Relaxed structures from a DFT study of the aqueous cleavage of the Si-N bond of Si(OSi(OH)3)(OH)2-NHSiH3 (a cluster model of nitride with silica on it) by HF with H3O⁺; 3 further explicit waters, its parts already together

They can include metastable forms and fragments. Learned potentials proposed many of the starting structures.

The reactants' complex (1 F, 19 H, 1 N, 10 O and 3 Si atoms, charge +1, singlet), relaxed in B3LYP-D4 in a continuum of water:
34
pbc="F F F"
O 0.694 -0.624 3.126
Si 1.786 -0.93 1.981
O 3.226 -0.73 2.717
O 1.638 -2.42 1.292
O 1.629 0.048 0.689
Si 1.25 1.243 -0.309
O 2.539 1.877 -1.058
O 0.421 2.461 0.319
N 0.222 0.453 -1.593
Si 0.598 0.76 -3.36
F -1.75 -0.463 2.406
O -2.507 0.932 -0.959
O -0.055 -2.29 -0.851
O -1.896 1.983 1.47
O -2.253 -1.385 0.235
H -0.275 -0.575 2.87
H 4.039 -0.913 2.222
H 1.649 -3.208 1.856
H 3.328 1.343 -1.237
H -2.016 -1.023 1.212
H 0.221 -0.584 -1.427
H 0.547 2.22 -3.549
H 1.935 0.191 -3.607
H -0.46 0.058 -4.11
H -0.782 0.716 -1.431
H -3.244 1.227 -1.514
H -2.494 1.502 -0.153
H -0.449 2.317 0.797
H 0.592 -2.51 -0.139
H -0.103 -3.057 -1.441
H -1.875 1.11 1.945
H -2.285 2.63 2.078
H -2.451 -0.559 -0.309
H -1.421 -1.799 -0.169

The products' complex (1 F, 19 H, 1 N, 10 O and 3 Si atoms, charge +1, singlet), relaxed in B3LYP-D4 in a continuum of water:
34
pbc="F F F"
O 1.261 0.503 -2.808
Si 0.781 1.766 -1.903
O 1.345 1.693 -0.372
O 1.345 3.149 -2.557
O -0.853 1.821 -1.824
Si -2.211 1.268 -1.14
O -2.149 -0.338 -0.916
O -2.578 2.03 0.239
N -0.897 -1.005 1.644
Si -1.602 -1.93 3.042
F -3.413 1.617 -2.143
O -0.121 -1.678 -1.988
O 3.229 -0.14 0.198
O 1.305 -2.109 0.272
O -0.354 1.786 1.776
H 0.811 -0.361 -2.626
H 2.081 1.059 -0.163
H 1.075 3.391 -3.457
H -1.465 -0.886 -1.397
H 1.673 -2.973 0.514
H -1.549 -0.911 0.841
H -2.797 -1.181 3.472
H -1.929 -3.271 2.521
H -0.551 -1.964 4.076
H 0.409 -1.973 -1.203
H 2.063 -1.477 0.268
H 0.355 1.864 1.093
H -1.858 2.043 0.921
H 3.726 0.018 1.017
H 3.903 -0.246 -0.493
H -0.037 -1.454 1.243
H -0.633 -0.023 1.889
H -0.263 -2.46 -2.542
H -0.103 2.372 2.507

An intermediate (1 F, 19 H, 1 N, 10 O and 3 Si atoms, charge +1, singlet), relaxed in B3LYP-D4 in a continuum of water:
34
pbc="F F F"
O -2.107 -1.268 -0.563
Si -0.662 -1.263 -1.348
O -0.371 -2.685 -2.1
O -0.716 -0.114 -2.503
O 0.435 -0.966 -0.211
Si 1.614 -0.094 0.534
O 2.859 -0.887 1.289
O 1.351 1.562 0.674
N 0.643 -0.287 2.231
Si 0.62 -1.936 2.973
F 2.536 0.127 -0.9
O -1.807 2.309 -1.838
O -2.251 0.349 1.633
O -1.144 2.415 0.603
O 1.676 0.497 -3.483
H -2.913 -1.499 -1.05
H -0.235 -3.483 -1.567
H 0.142 0.129 -2.961
H 3.646 -1.037 0.745
H 1.816 2.095 0.01
H 1.042 0.378 2.906
H 0.64 -2.943 1.897
H 1.791 -2.046 3.862
H -0.634 -2.039 3.751
H -0.332 0.027 2.096
H -1.392 2.997 -2.383
H -1.432 1.451 -2.158
H -1.403 2.415 -0.405
H -3.103 0.402 2.091
H -2.362 -0.284 0.883
H -1.665 1.646 1.039
H -0.173 2.147 0.657
H 1.753 1.415 -3.786
H 2.14 0.471 -2.621
